Relaxed crystal structures

Pd2CuAl4 (P4/mmm), relaxed in r2SCAN:
{"group": "P4/mmm", "cell": {"a": 4.209, "c": 5.968}, "sites": [["Pd", "1a", 0, 0, 0], ["Pd", "1d", 0.5, 0.5, 0.5], ["Cu", "1b", 0, 0, 0.5], ["Al", "4i", 0, 0.5, 0.2409]]}

Pd8Al (I4/mmm), relaxed in r2SCAN:
{"group": "I4/mmm", "cell": {"a": 8.271, "c": 3.871}, "sites": [["Pd", "8h", 0.3367, 0.3367, 0], ["Pd", "8i", 0.3298, 0, 0], ["Al", "2a", 0, 0, 0]]}

PdCu7 (Cmmm), relaxed in r2SCAN:
{"group": "Cmmm", "cell": {"a": 10.276, "b": 5.147, "c": 3.605}, "sites": [["Pd", "2a", 0, 0, 0], ["Cu", "2b", 0.5, 0, 0], ["Cu", "4g", 0.2531, 0, 0], ["Cu", "8q", 0.1282, 0.255, 0.5]]}

Pd2Cu5Al (Pbam), relaxed in r2SCAN:
{"group": "Pbam", "cell": {"a": 5.255, "b": 10.485, "c": 3.661}, "sites": [["Pd", "4g", 0.2287, 0.3806, 0], ["Cu", "2b", 0, 0, 0.5], ["Cu", "4g", 0.2278, 0.1306, 0], ["Cu", "4h", 0.0211, 0.7511, 0.5], ["Al", "2d", 0, 0.5, 0.5]]}

Pd2Cu5Al (P4/mmm), relaxed in r2SCAN:
{"group": "P4/mmm", "cell": {"a": 2.942, "c": 11.607}, "sites": [["Al", "1a", 0, 0, 0], ["Pd", "2h", 0.5, 0.5, 0.1312], ["Cu", "2g", 0, 0, 0.2722], ["Cu", "2h", 0.5, 0.5, 0.3847], ["Cu", "1b", 0, 0, 0.5]]}
